Relaxed structures: P63/mmc CaIn2P2(10-10) on Pm-3m BaSnO3(110)

1 cell of CaIn2P2(10-10) on 3 of BaSnO3(110), with [1-210] along [001]; the film is strained by +2.2% and +0.4% in the plane and −0.9% along its normal. The learned potential PET-MAD placed the film on the substrate, for up to three pairs of terminations. DFT then relaxed up to 6 Å on each side of the interface, with the rest of the substrate held and the rest of the film rigid, and the same atoms of each slab alone.

The interface (21 Ba, 14 Ca, 28 In, 63 O, 28 P and 21 Sn atoms), relaxed in r2SCAN+rVV10:
175
Lattice="4.1233 0 0 0 17.4936 0 0 0 60.48" pbc="T T F"
O 2.063 4.47 7.512
O 2.063 10.302 7.512
O 2.063 16.133 7.512
Ba 0.001 5.684 8.52
Ba 0.001 11.515 8.52
Ba 0.001 17.346 8.52
O 0.001 2.621 8.664
O 0.001 8.452 8.664
O 0.001 14.284 8.664
Sn 2.063 2.974 8.761
Sn 2.063 8.805 8.761
Sn 2.063 14.636 8.761
O 2.062 1.304 9.96
O 2.062 7.136 9.96
O 2.062 12.967 9.96
O 2.058 4.23 10.332
O 2.058 10.061 10.332
O 2.058 15.892 10.332
O 4.123 0.017 11.591
Ba 4.121 2.889 11.642
Sn 2.061 5.826 11.595
O 4.123 5.848 11.591
Ba 4.121 8.72 11.642
Sn 2.061 11.657 11.595
O 4.123 11.679 11.591
Ba 4.121 14.551 11.642
Sn 2.061 17.488 11.595
O 2.062 1.458 13.064
O 2.062 4.373 13.064
O 2.062 7.289 13.064
O 2.062 10.205 13.064
O 2.062 13.12 13.064
O 2.062 16.036 13.064
Ba 0 0 14.522
O 0 2.916 14.522
Sn 2.062 2.916 14.522
Ba 0 5.831 14.522
O 0 8.747 14.522
Sn 2.062 8.747 14.522
Ba 0 11.662 14.522
O 0 14.578 14.522
Sn 2.062 14.578 14.522
O 2.062 1.458 15.98
O 2.062 4.373 15.98
O 2.062 7.289 15.98
O 2.062 10.205 15.98
O 2.062 13.12 15.98
O 2.062 16.036 15.98
O 0 0 17.438
Sn 2.062 0 17.438
Ba 0 2.916 17.438
O 0 5.831 17.438
Sn 2.062 5.831 17.438
Ba 0 8.747 17.438
O 0 11.662 17.438
Sn 2.062 11.662 17.438
Ba 0 14.578 17.438
O 2.062 1.458 18.895
O 2.062 4.373 18.895
O 2.062 7.289 18.895
O 2.062 10.205 18.895
O 2.062 13.12 18.895
O 2.062 16.036 18.895
Ba 0 0 20.353
O 0 2.916 20.353
Sn 2.062 2.916 20.353
Ba 0 5.831 20.353
O 0 8.747 20.353
Sn 2.062 8.747 20.353
Ba 0 11.662 20.353
O 0 14.578 20.353
Sn 2.062 14.578 20.353
O 2.062 1.458 21.811
O 2.062 4.373 21.811
O 2.062 7.289 21.811
O 2.062 10.205 21.811
O 2.062 13.12 21.811
O 2.062 16.036 21.811
Ba 4.123 8.734 23.223
O 4.123 0.033 23.251
Ba 0 2.897 23.253
Sn 2.061 5.817 23.277
O 4.123 5.851 23.285
O 4.122 11.641 23.291
Sn 2.061 11.676 23.267
Ba 4.122 14.568 23.293
Sn 2.061 17.478 23.262
O 2.061 10.121 24.619
O 2.06 15.95 24.612
O 2.061 4.349 24.69
O 2.061 1.405 24.818
O 2.06 13.022 24.822
O 2.06 7.135 24.894
O 4.122 2.854 26.025
Sn 2.06 8.764 26.089
O 4.121 14.582 26.115
Ba 4.122 17.45 26.102
Sn 2.061 2.957 26.174
O 4.122 8.489 26.157
Ba 4.12 11.627 26.205
Sn 2.059 14.632 26.239
Ba 4.121 5.688 26.302
O 2.061 16.374 27.327
O 2.06 10.09 27.511
O 2.058 4.357 27.594
P 2.055 13.191 28.369
P 4.11 1.463 29.08
In 4.118 14.507 29.163
In 2.052 17.214 29.283
Ca 2.039 10.63 29.578
Ca 2.042 3.715 29.752
P 4.097 5.408 31.162
P 4.098 10.418 31.463
In 4.1 0.921 31.638
In 4.069 15.651 31.787
In 2.034 6.478 32.301
P 2.036 2.087 32.643
In 2.035 9.326 32.63
P 2.015 14.261 32.578
Ca 4.086 12.403 33.563
Ca 4.093 3.846 33.658
In 2.034 0.747 34.886
P 2.027 5.529 34.86
P 2.032 10.688 34.864
In 2.025 15.47 34.88
P 4.093 1.941 36.025
In 4.088 6.723 36.001
In 4.094 9.494 36.004
P 4.088 14.276 36.021
Ca 2.028 3.735 37.175
Ca 2.03 12.482 37.175
P 4.088 5.529 38.325
P 4.093 10.688 38.329
In 4.086 15.47 38.345
In 4.096 0.747 38.35
P 2.031 1.941 39.489
In 2.026 6.723 39.465
In 2.033 9.494 39.468
P 2.027 14.276 39.485
Ca 4.09 3.735 40.639
Ca 4.092 12.482 40.64
In 2.034 0.747 41.815
P 2.027 5.529 41.79
P 2.032 10.688 41.794
In 2.025 15.47 41.809
In 4.088 6.723 42.93
In 4.094 9.494 42.933
P 4.088 14.276 42.95
P 4.093 1.941 42.954
Ca 2.028 3.735 44.104
Ca 2.03 12.482 44.105
In 4.096 0.747 45.279
P 4.088 5.529 45.254
P 4.093 10.688 45.258
In 4.086 15.47 45.274
P 2.031 1.941 46.419
In 2.026 6.723 46.395
In 2.033 9.494 46.398
P 2.027 14.276 46.415
Ca 4.089 3.655 47.578
Ca 4.088 12.562 47.575
P 2.027 5.554 48.734
P 2.029 10.672 48.735
In 2.029 0.76 48.842
In 2.024 15.467 48.835
In 4.088 6.709 49.842
In 4.091 9.524 49.85
P 4.09 1.96 49.912
P 4.086 14.26 49.905
Ca 2.026 3.568 50.914
Ca 2.026 12.652 50.914
P 4.088 5.392 52.226
P 4.091 10.842 52.237
In 2.026 6.718 52.881
In 2.03 9.51 52.895

The strained slab of P63/mmc CaIn2P2(10-10) alone (14 Ca, 28 In and 28 P atoms), relaxed in r2SCAN+rVV10:
70
Lattice="4.1233 0 0 0 17.4936 0 0 0 38.4" pbc="T T F"
In 2.042 0.646 7.086
In 2.04 15.389 7.083
P 4.103 2.025 7.559
P 4.102 14.009 7.557
Ca 2.04 3.833 8.94
Ca 2.042 12.199 8.939
P 4.102 5.43 9.924
P 4.104 10.603 9.925
In 4.104 0.685 9.975
In 4.103 15.348 9.973
In 2.04 6.615 11.017
In 2.043 9.418 11.018
P 2.042 1.825 11.085
P 2.041 14.207 11.082
Ca 4.103 3.74 12.271
Ca 4.105 12.291 12.272
In 2.047 0.654 13.445
P 2.04 5.436 13.42
P 2.045 10.594 13.424
In 2.038 15.377 13.44
P 4.107 1.848 14.585
In 4.101 6.629 14.561
In 4.108 9.401 14.563
P 4.102 14.182 14.58
Ca 2.042 3.641 15.735
Ca 2.044 12.389 15.735
In 4.109 0.654 16.91
P 4.102 5.436 16.885
P 4.107 10.594 16.889
In 4.1 15.377 16.904
P 2.045 1.848 18.049
In 2.039 6.629 18.025
In 2.046 9.401 18.028
P 2.04 14.182 18.045
Ca 4.103 3.641 19.199
Ca 4.105 12.389 19.2
P 2.04 5.436 20.349
In 2.047 0.654 20.375
P 2.045 10.594 20.354
In 2.038 15.377 20.369
P 4.107 1.848 21.514
In 4.101 6.629 21.49
In 4.108 9.401 21.493
P 4.102 14.182 21.51
Ca 2.042 3.641 22.664
Ca 2.044 12.389 22.665
In 4.109 0.654 23.839
P 4.102 5.436 23.814
P 4.107 10.594 23.818
In 4.1 15.377 23.834
P 2.045 1.848 24.979
In 2.039 6.629 24.954
In 2.046 9.401 24.957
P 2.04 14.182 24.974
Ca 4.102 3.562 26.138
Ca 4.102 12.469 26.134
P 2.04 5.46 27.293
P 2.042 10.578 27.294
In 2.042 0.666 27.402
In 2.037 15.374 27.395
In 4.101 6.616 28.402
In 4.104 9.43 28.409
P 4.103 1.867 28.471
P 4.1 14.167 28.465
Ca 2.039 3.475 29.474
Ca 2.039 12.558 29.474
P 4.101 5.299 30.786
P 4.104 10.748 30.797
In 2.039 6.625 31.44
In 2.043 9.416 31.454
